Relaxed structures from a DFT study of antisite disorder in ZrSi2 (Cmcm); long-range order parameter 0.89, where 1 is ordered and 0 random

They can include metastable forms, forms that only their symmetry keeps from distorting, and reference structures, such as a clean host or a free molecule. Many lattices were held, and may come from another functional. Learned potentials proposed many of the starting structures, and made any amorphous part.

A periodic cell (136 Si and 68 Zr atoms), relaxed in PBEsol with the lattice free:
204
Lattice="0.0147 -14.4578 -0.0108 3.7388 -0.0141 -14.7037 14.9214 -0.0131 3.667" pbc="T T T"
Zr 7.472 -12.956 -13.76
Zr 3.782 -12.917 -13.783
Si 5.645 -10.832 -13.763
Si 7.479 -7.971 -13.769
Zr 5.63 -5.699 -13.763
Si 3.76 -3.596 -13.776
Si 7.44 -3.592 -13.789
Si 5.575 -0.785 -13.763
Si 3.793 -8.053 -13.679
Si 12.963 -3.66 -11.959
Si 5.572 -3.578 -11.957
Si 9.288 -3.57 -11.969
Zr 3.72 -1.462 -11.958
Zr 11.233 -1.463 -11.988
Si 9.328 -13.724 -11.898
Si 5.605 -13.636 -11.933
Si 7.473 -10.862 -11.915
Si 11.129 -10.857 -11.89
Si 3.757 -10.759 -11.937
Zr 5.658 -8.742 -11.919
Zr 9.292 -8.725 -11.913
Si 3.81 -6.486 -11.873
Si 7.475 -6.411 -11.924
Si 11.171 -6.396 -11.923
Zr 7.459 -1.469 -11.926
Si 14.879 -10.708 -11.777
Zr 12.878 -8.691 -11.842
Si 13.122 -13.814 -11.714
Si 14.01 -1.492 -10.893
Si 14.867 -7.723 -10.27
Si 11.099 -3.619 -10.302
Si 16.754 -11.023 -10.167
Si 3.608 -8.185 -10.226
Si 7.393 -3.572 -10.207
Si 16.701 -0.698 -10.229
Zr 7.482 -12.988 -10.074
Zr 3.73 -12.935 -10.13
Si 5.615 -10.88 -10.119
Si 9.312 -10.872 -10.072
Si 12.967 -10.839 -10.083
Si 7.454 -8.024 -10.11
Si 11.12 -7.977 -10.061
Zr 5.613 -5.702 -10.11
Zr 9.282 -5.672 -10.056
Si 3.753 -3.592 -10.107
Si 5.584 -0.78 -10.105
Zr 11.139 -12.995 -10.047
Zr 16.936 -5.771 -9.982
Si 14.949 -3.716 -10.002
Si 9.41 -0.913 -10.006
Zr 12.908 -5.683 -9.938
Si 14.44 -12.935 -9.696
Si 11.832 -1.493 -9.21
Si 16.506 -8.931 -8.879
Si 16.763 -13.621 -8.381
Si 5.587 -13.675 -8.269
Si 3.746 -10.863 -8.271
Si 7.439 -10.864 -8.272
Si 11.174 -10.854 -8.253
Si 14.926 -10.859 -8.322
Zr 5.564 -8.75 -8.309
Zr 9.299 -8.759 -8.273
Zr 13.088 -8.72 -8.306
Si 3.775 -6.516 -8.333
Si 7.424 -6.55 -8.261
Si 5.518 -3.574 -8.285
Si 16.856 -3.602 -8.267
Zr 3.713 -1.465 -8.275
Zr 15.002 -1.502 -8.297
Si 12.912 -13.993 -8.201
Si 9.324 -13.838 -8.175
Si 11.162 -6.467 -8.199
Si 14.929 -6.416 -8.207
Zr 7.411 -1.52 -8.25
Si 13.337 -3.623 -8.147
Si 8.169 -4.138 -7.969
Zr 10.775 -3.466 -7.605
Si 15.177 -8.136 -6.592
Si 12.795 -1.292 -6.593
Zr 14.949 -12.936 -6.496
Si 5.572 -10.862 -6.452
Si 9.287 -10.881 -6.45
Si 13.074 -10.872 -6.48
Si 16.828 -10.789 -6.478
Si 7.37 -8.093 -6.455
Si 11.226 -8.136 -6.454
Zr 1.923 -5.694 -6.486
Zr 5.595 -5.665 -6.467
Si 16.783 -0.723 -6.462
Zr 3.723 -12.956 -6.437
Zr 7.426 -12.956 -6.443
Zr 11.175 -12.942 -6.409
Si 1.9 -10.858 -6.445
Si 3.767 -7.965 -6.443
Zr 9.348 -6.072 -6.412
Zr 16.843 -5.734 -6.428
Si 3.743 -3.565 -6.429
Si 15.012 -3.636 -6.396
Si 9.333 -1.091 -6.373
Si 1.848 -0.767 -6.447
Si 5.586 -0.795 -6.408
Zr 13.02 -5.744 -6.343
Zr 8.242 -3.714 -5.329
Si 10.893 -4.353 -4.968
Si 11.219 -10.793 -4.756
Zr 13.274 -8.735 -4.75
Si 13.06 -13.841 -4.728
Zr 9.149 -8.754 -4.681
Si 14.974 -6.485 -4.658
Si 1.855 -13.652 -4.602
Si 9.323 -13.731 -4.639
Si 5.554 -13.614 -4.579
Si 16.791 -13.636 -4.619
Si 7.403 -10.869 -4.606
Si 14.988 -10.878 -4.637
Si 3.734 -10.85 -4.601
Zr 16.847 -8.754 -4.595
Zr 1.936 -8.72 -4.614
Zr 5.552 -8.731 -4.606
Si 3.753 -6.396 -4.616
Si 7.42 -6.435 -4.64
Si 1.889 -3.578 -4.607
Si 16.817 -3.599 -4.615
Si 5.557 -3.477 -4.643
Zr 14.912 -1.48 -4.62
Zr 3.691 -1.441 -4.58
Si 13.197 -3.597 -4.546
Zr 11.194 -1.522 -4.493
Si 11.21 -6.871 -4.431
Zr 7.338 -1.253 -4.444
Zr 14.931 -12.967 -2.781
Zr 11.2 -12.816 -2.816
Si 5.558 -10.835 -2.759
Si 9.147 -10.81 -2.772
Si 13.25 -10.815 -2.812
Si 3.741 -7.959 -2.762
Si 15.027 -7.984 -2.809
Si 7.362 -7.945 -2.797
Zr 13.087 -5.788 -2.763
Zr 1.916 -5.68 -2.759
Zr 9.344 -5.732 -2.795
Zr 5.567 -5.644 -2.79
Si 3.749 -3.556 -2.77
Si 14.971 -3.626 -2.775
Zr 3.707 -12.931 -2.74
Zr 7.435 -12.939 -2.731
Si 1.911 -10.809 -2.735
Zr 11.208 -9.015 -2.686
Si 7.483 -3.496 -2.72
Si 1.847 -0.772 -2.744
Si 5.517 -0.736 -2.682
Si 9.321 -0.667 -2.673
Si 13.062 -0.629 -2.697
Si 11.227 -3.608 -2.632
Si 11.188 -6.814 -0.978
Si 7.362 -6.371 -0.977
Si 15.056 -6.424 -0.977
Si 9.286 -3.585 -0.968
Si 13.126 -3.639 -0.973
Si 1.87 -13.663 -0.903
Si 5.582 -13.606 -0.89
Si 7.374 -10.857 -0.901
Si 15.022 -10.861 -0.93
Si 3.732 -10.828 -0.897
Zr 1.924 -8.691 -0.892
Zr 5.543 -8.717 -0.916
Zr 8.999 -8.687 -0.92
Zr 13.393 -8.718 -0.922
Si 3.742 -6.399 -0.918
Si 1.874 -3.577 -0.923
Si 5.593 -3.548 -0.945
Zr 3.698 -1.468 -0.886
Zr 11.226 -1.466 -0.879
Zr 14.933 -1.5 -0.935
Zr 7.445 -1.427 -0.87
Si 9.463 -13.465 -0.838
Si 12.907 -13.338 -0.847
Si 11.194 -11.053 -0.676
Si 11.219 -3.852 0.634
Zr 9.173 -5.756 0.75
Zr 13.227 -5.801 0.753
Zr 14.984 -12.92 0.927
Si 13.175 -10.825 0.949
Zr 11.202 -8.75 0.902
Si 15.033 -7.99 0.938
Si 7.354 -7.943 0.939
Zr 5.563 -5.665 0.926
Si 7.439 -3.582 0.88
Si 14.966 -3.62 0.882
Si 5.571 -0.758 0.939
Si 9.396 -0.631 0.927
Si 13.147 -0.496 0.857
Zr 7.428 -12.942 0.959
Si 5.57 -10.835 0.951
Si 9.186 -10.779 0.952
Si 10.947 -12.675 1.574
Si 11.643 -1.902 1.954
Zr 11.175 -5.669 2.707
Si 13.203 -3.729 2.698
Zr 14.913 -1.508 2.739
Si 12.941 -13.44 2.777
Si 15.012 -10.802 2.773
Si 14.97 -6.467 2.783
Zr 13.214 -8.709 2.897

A periodic cell (136 Si and 68 Zr atoms), relaxed in PBEsol with the lattice free:
204
Lattice="3.7506 -0.0214 -14.6586 14.9758 0.0342 3.6581 -0.0302 -14.5114 3.6361" pbc="T T T"
Si 3.746 -3.583 -13.725
Si 5.626 -0.763 -13.749
Zr 5.537 -8.782 -11.958
Si 7.386 -6.47 -11.984
Zr 11.2 -1.53 -11.989
Si 3.683 -6.458 -11.915
Si 9.316 -3.65 -11.888
Si 5.581 -3.613 -11.891
Zr 7.46 -1.516 -11.906
Zr 3.778 -1.444 -11.891
Zr 3.852 -13.03 -10.253
Si 5.606 -10.918 -10.162
Si 9.344 -10.903 -10.18
Si 7.42 -8.065 -10.162
Zr 11.534 -4.273 -10.153
Zr 7.473 -13.002 -10.145
Si 3.645 -8.064 -10.127
Si 11.264 -7.97 -10.15
Zr 9.136 -5.889 -10.109
Zr 5.556 -5.787 -10.071
Si 7.437 -3.669 -10.076
Si 3.761 -3.607 -10.077
Si 15.234 -3.365 -10.09
Si 9.385 -0.86 -10.089
Si 13.084 -0.938 -10.135
Si 5.662 -0.737 -10.035
Si 16.873 -0.476 -9.969
Si 13.878 -5.297 -9.921
Si 7.484 -10.87 -8.398
Zr 5.461 -8.816 -8.402
Zr 9.456 -8.764 -8.45
Si 9.319 -13.752 -8.28
Si 13.028 -13.795 -8.343
Si 5.619 -13.708 -8.26
Si 3.841 -10.97 -8.265
Si 11.202 -10.89 -8.344
Si 14.934 -10.879 -8.33
Zr 13.081 -8.779 -8.297
Zr 16.801 -8.767 -8.304
Si 11.359 -6.385 -8.326
Si 9.34 -3.698 -8.313
Zr 11.243 -1.603 -8.263
Zr 3.75 -1.487 -8.267
Zr 7.502 -1.544 -8.253
Si 3.669 -6.548 -8.218
Si 5.623 -3.659 -8.235
Si 16.919 -3.523 -8.225
Zr 15.021 -1.407 -8.232
Si 7.418 -6.798 -8.142
Si 14.796 -6.462 -8.099
Si 13.206 -3.539 -8.137
Zr 14.802 -13.026 -6.591
Si 16.802 -10.923 -6.578
Zr 11.216 -13.022 -6.51
Si 13.077 -10.897 -6.517
Si 11.22 -7.981 -6.52
Si 16.852 -0.484 -6.525
Zr 7.508 -12.941 -6.415
Si 5.524 -10.876 -6.356
Si 9.463 -10.87 -6.446
Zr 7.488 -8.965 -6.391
Si 3.692 -8.111 -6.413
Si 14.979 -8.132 -6.438
Zr 9.298 -5.861 -6.432
Zr 5.592 -5.842 -6.403
Zr 16.839 -5.698 -6.412
Si 3.791 -3.678 -6.43
Si 7.498 -3.721 -6.442
Si 11.137 -3.71 -6.392
Si 15.033 -3.553 -6.431
Si 5.627 -0.941 -6.443
Si 13.06 -0.87 -6.411
Si 1.857 -0.786 -6.429
Si 9.425 -0.799 -6.421
Zr 3.887 -13.024 -6.261
Si 13.183 -5.313 -6.127
Si 14.827 -10.907 -4.658
Si 11.284 -10.838 -4.716
Zr 13.107 -8.764 -4.665
Si 11.346 -6.496 -4.702
Si 3.483 -6.426 -4.73
Si 16.876 -3.462 -4.682
Si 9.502 -13.763 -4.597
Si 13.01 -13.842 -4.643
Zr 16.81 -12.793 -4.572
Zr 16.835 -8.913 -4.622
Zr 1.825 -8.792 -4.572
Si 7.471 -6.753 -4.591
Si 15.025 -6.604 -4.582
Si 1.844 -3.694 -4.622
Si 5.651 -3.675 -4.558
Si 9.31 -3.69 -4.567
Zr 7.489 -1.559 -4.611
Zr 3.71 -1.542 -4.616
Zr 11.231 -1.544 -4.56
Zr 14.995 -1.435 -4.617
Si 5.682 -13.65 -4.47
Si 3.731 -10.899 -4.45
Si 13.153 -3.494 -4.52
Zr 5.444 -8.795 -4.415
Zr 9.562 -8.772 -4.426
Si 7.424 -10.863 -4.348
Si 16.805 -5.384 -3.23
Si 11.703 -12.502 -2.962
Zr 3.536 -13.101 -2.767
Zr 7.691 -13.095 -2.765
Si 9.464 -10.963 -2.782
Si 1.749 -10.888 -2.757
Zr 5.365 -5.848 -2.819
Zr 9.58 -5.843 -2.817
Zr 13.136 -5.693 -2.819
Si 3.661 -3.629 -2.786
Si 11.276 -3.618 -2.769
Si 14.988 -3.587 -2.785
Si 5.623 -0.895 -2.772
Si 9.312 -0.864 -2.752
Si 1.853 -0.823 -2.772
Si 13.117 -0.748 -2.779
Zr 14.705 -12.947 -2.658
Si 13.209 -10.597 -2.713
Si 7.472 -8.343 -2.728
Si 14.856 -8.132 -2.692
Si 3.621 -8.013 -2.724
Si 11.471 -8.007 -2.673
Zr 1.792 -5.717 -2.744
Si 16.851 -10.91 -2.594
Zr 7.489 -4.019 -2.308
Zr 5.612 -11.298 -2.093
Si 7.476 -6.517 -1.096
Si 5.599 -13.849 -1.025
Si 9.496 -13.753 -0.955
Si 12.84 -13.71 -0.994
Si 16.749 -13.669 -0.964
Si 15.058 -6.379 -1.043
Zr 14.983 -1.488 -0.95
Si 1.775 -13.741 -0.937
Si 11.193 -10.996 -0.891
Si 3.423 -10.757 -0.906
Si 7.789 -10.787 -0.886
Si 14.921 -10.797 -0.903
Zr 1.697 -8.712 -0.942
Zr 9.476 -8.717 -0.914
Zr 5.557 -8.625 -0.851
Si 3.62 -6.438 -0.906
Si 11.319 -6.347 -0.917
Si 1.825 -3.582 -0.918
Si 5.354 -3.563 -0.899
Si 13.137 -3.58 -0.95
Si 9.586 -3.5 -0.891
Zr 3.679 -1.471 -0.931
Zr 7.45 -1.412 -0.879
Zr 11.298 -1.449 -0.934
Si 12.823 -9.133 -0.578
Zr 3.722 -12.968 0.798
Zr 7.457 -12.995 0.821
Si 5.593 -10.854 0.837
Si 14.797 -7.956 0.772
Zr 5.56 -5.754 0.843
Zr 9.31 -5.658 0.818
Si 7.419 -3.631 0.824
Zr 14.889 -12.975 0.874
Si 1.795 -10.881 0.899
Si 3.622 -8.055 0.885
Si 7.505 -7.931 0.878
Si 11.261 -7.899 0.89
Zr 1.774 -5.706 0.906
Zr 13.105 -5.653 0.93
Si 3.696 -3.621 0.948
Si 11.276 -3.569 0.91
Si 14.974 -3.56 0.9
Si 5.554 -0.764 0.893
Si 9.379 -0.846 0.885
Si 13.146 -0.755 0.893
Zr 11.182 -13.01 0.974
Si 13.021 -10.962 1.011
Si 9.366 -10.868 0.951
Si 1.891 -13.704 2.646
Si 5.562 -13.714 2.646
Si 3.719 -10.861 2.649
Si 9.489 -3.481 2.619
Si 9.297 -13.745 2.697
Si 13.086 -13.702 2.719
Si 7.454 -10.852 2.668
Si 14.9 -10.84 2.725
Zr 5.582 -8.727 2.664
Zr 9.357 -8.717 2.684
Zr 13.038 -8.713 2.729
Si 14.894 -6.432 2.72
Si 13.17 -3.538 2.723
Zr 11.31 -1.407 2.708
Si 11.194 -10.834 2.763
Si 7.498 -6.387 2.751
Si 11.13 -6.387 2.751
Zr 14.972 -1.417 2.752
Zr 7.428 -13.019 4.497
Zr 11.186 -12.987 4.515
Zr 14.931 -12.966 4.536
Si 9.308 -10.875 4.518
Si 13.059 -10.873 4.535
Si 11.176 -7.971 4.571
Si 14.887 -7.958 4.56
Zr 13.037 -5.649 4.59
Si 13.075 -13.666 6.337
Si 14.913 -10.831 6.349

A periodic cell (136 Si and 68 Zr atoms), relaxed in PBEsol with the lattice free:
204
Lattice="3.7082 -0.0074 -14.6666 -14.8924 0.0847 -3.6816 -3.8064 14.6275 -0.0173" pbc="T T T"
Si -11.251 6.667 -17.53
Zr -13.165 8.968 -17.537
Si -11.279 11.071 -17.474
Zr -11.248 1.628 -17.416
Si -13.2 13.926 -17.421
Si -9.369 3.598 -17.307
Si -7.438 3.811 -15.675
Zr -9.412 5.9 -15.693
Si -7.6 8.146 -15.662
Si -11.298 8.254 -15.687
Si -9.383 0.883 -15.596
Si -11.265 3.77 -15.58
Zr -13.132 5.95 -15.648
Si -3.715 8.007 -15.621
Si -5.678 11.02 -15.551
Si -13.138 11.071 -15.648
Si -9.398 11.056 -15.645
Zr -15.037 13.196 -15.589
Zr -11.265 13.195 -15.633
Zr -7.5 13.154 -15.595
Zr -3.82 13.152 -15.555
Si -1.839 0.821 -15.543
Si -5.529 1.033 -15.523
Zr -5.811 6.117 -15.541
Si -1.301 5.471 -15.374
Zr -5.06 3.652 -14.325
Si -9.245 3.652 -13.989
Zr -7.528 1.515 -13.776
Si -1.991 3.598 -13.752
Si -13.087 3.827 -13.78
Si -3.806 6.41 -13.822
Si -11.217 6.73 -13.807
Si -0.087 6.769 -13.796
Zr -9.428 8.925 -13.809
Zr -5.691 8.871 -13.773
Zr -13.136 8.955 -13.778
Si -15.02 11.041 -13.792
Si -11.26 11.037 -13.817
Si -7.536 11.01 -13.764
Si -13.142 13.919 -13.818
Si -9.341 13.903 -13.823
Zr -0.02 1.54 -13.694
Zr -11.177 1.659 -13.703
Si 1.804 3.699 -13.747
Si -7.72 6.567 -13.682
Zr -2.023 8.881 -13.68
Si -3.851 10.991 -13.733
Si -0.163 10.978 -13.694
Si -5.651 13.841 -13.72
Si -2 13.903 -13.704
Zr -3.607 1.352 -13.62
Si -10.673 4.762 -12.456
Si -7.134 3.49 -12.068
Zr -13.185 6.081 -12.054
Zr -15.115 13.165 -12.074
Zr -11.135 13.155 -12.09
Zr -1.924 5.798 -11.967
Si -3.867 8.011 -11.951
Si -7.564 8.257 -11.953
Si -13.121 11.068 -12.033
Si -5.593 0.831 -11.928
Si 1.848 0.884 -11.864
Si -3.769 3.621 -11.859
Si -0.046 3.702 -11.907
Zr -5.712 5.81 -11.892
Si -11.253 8.204 -11.905
Si -0.108 8.229 -11.921
Si -9.383 11.027 -11.944
Si -5.678 10.993 -11.924
Si -2.011 11.003 -11.894
Zr -7.515 13.118 -11.904
Zr -3.819 13.122 -11.892
Si -9.312 0.56 -11.814
Si -1.795 0.787 -11.825
Si -12.971 0.872 -11.817
Si -8.656 5.252 -11.434
Zr -12.455 3.539 -10.921
Si -11.163 6.449 -10.264
Zr -7.435 1.446 -10.053
Zr -3.707 1.523 -10.059
Si -5.62 3.62 -10.057
Si -1.872 3.677 -10.089
Si -3.803 6.502 -10.099
Si -0.137 6.615 -10.144
Si -14.957 6.659 -10.107
Si -7.49 6.726 -10.06
Zr -1.994 8.849 -10.106
Zr -9.381 8.918 -10.085
Zr -5.663 8.868 -10.096
Zr -13.11 8.988 -10.06
Si -11.162 11.046 -10.065
Si -7.505 11.004 -10.089
Si -3.826 10.981 -10.077
Zr -13.123 12.999 -10.055
Si -5.651 13.829 -10.06
Si -9.392 13.86 -10.095
Si -1.995 13.933 -10.089
Zr 0.013 1.589 -10.016
Si -9.404 3.437 -10.019
Si -15.097 11.043 -10.039
Si -16.822 13.84 -10.044
Zr -11.071 1.239 -9.937
Zr -13.072 5.811 -8.384
Si -11.261 3.591 -8.325
Si -7.469 3.625 -8.279
Si -3.721 3.679 -8.267
Zr -9.345 5.761 -8.302
Zr -5.652 5.785 -8.272
Zr -1.935 5.836 -8.281
Si -11.178 7.947 -8.304
Si -3.82 8.094 -8.259
Si -1.979 10.955 -8.253
Zr -7.507 13.13 -8.255
Si -9.247 0.485 -8.237
Si -13.074 0.824 -8.2
Si -5.544 0.796 -8.243
Si -1.847 0.807 -8.24
Si -0.102 3.776 -8.209
Si -14.986 8.167 -8.152
Si -7.537 8.218 -8.234
Si -0.12 8.188 -8.249
Si -9.338 11 -8.24
Si -5.653 11.006 -8.242
Zr -3.797 13.112 -8.231
Zr -11.079 13.137 -8.092
Si -13.153 11.032 -8.039
Zr -15.099 13.107 -8.024
Zr -7.403 1.482 -6.453
Si -5.567 3.636 -6.483
Si -13.058 3.743 -6.502
Si -7.484 6.591 -6.455
Zr -12.898 8.813 -6.469
Zr -11.171 1.528 -6.41
Zr -0.031 1.513 -6.409
Zr -3.691 1.554 -6.423
Si -9.303 3.578 -6.411
Si -1.868 3.686 -6.427
Si -14.754 6.344 -6.368
Si -3.785 6.532 -6.429
Zr -1.982 8.834 -6.391
Zr -9.341 8.887 -6.397
Zr -5.677 8.876 -6.439
Si -11.159 11.008 -6.412
Si -7.513 11.005 -6.416
Si -3.801 10.96 -6.391
Si -9.294 13.894 -6.377
Si -5.645 13.871 -6.417
Si -11.547 6.422 -6.32
Si -16.909 13.799 -6.318
Si -13.1 13.792 -6.304
Zr -15.012 10.624 -5.791
Si -9.489 5.816 -5.406
Si -14.981 8.085 -4.769
Si -7.24 3.527 -4.717
Si -3.661 3.691 -4.651
Si 0.02 3.656 -4.698
Zr -5.637 5.748 -4.657
Si -1.851 0.824 -4.578
Si -13.081 0.885 -4.584
Si -5.55 0.895 -4.574
Si -11.434 3.668 -4.65
Si -14.953 3.812 -4.61
Zr -1.909 5.821 -4.578
Si -3.96 8.069 -4.587
Si -11.197 8.173 -4.572
Si -9.362 11.037 -4.581
Si -5.7 11.046 -4.647
Zr -3.846 13.087 -4.554
Zr -7.501 13.163 -4.581
Si -9.254 0.945 -4.537
Si -7.453 8.114 -4.535
Si -1.949 10.912 -4.468
Si -17.133 11.183 -4.53
Si -12.859 11.176 -4.525
Zr -11.154 13.221 -4.541
Zr -14.955 13.32 -4.465
Si -13.082 5.53 -4.068
Zr -9.269 4.315 -3.244
Si -5.403 3.596 -2.923
Si -11.125 6.515 -2.913
Si -6.103 9.327 -2.859
Zr -3.678 1.535 -2.757
Zr -11.213 1.589 -2.754
Si -1.82 3.675 -2.809
Si -7.62 6.517 -2.818
Zr -2.194 8.737 -2.759
Zr -13.147 8.991 -2.833
Zr -7.347 1.642 -2.701
Zr -0.025 1.561 -2.729
Si -3.973 6.59 -2.713
Zr -9.359 8.954 -2.73
Si -3.929 10.905 -2.744
Si -11.213 11.049 -2.728
Si -7.663 11.141 -2.729
Si -9.346 13.943 -2.741
Si -5.684 13.902 -2.749
Si -13.043 14.023 -2.702
Si -7.052 4.463 -1.47
Si -4.179 8.419 -1.075
Zr -1.997 5.797 -0.961
Si -1.885 0.832 -0.889
Si -3.625 3.538 -0.933
Si -5.747 10.991 -0.861
Zr -3.95 13.125 -0.876
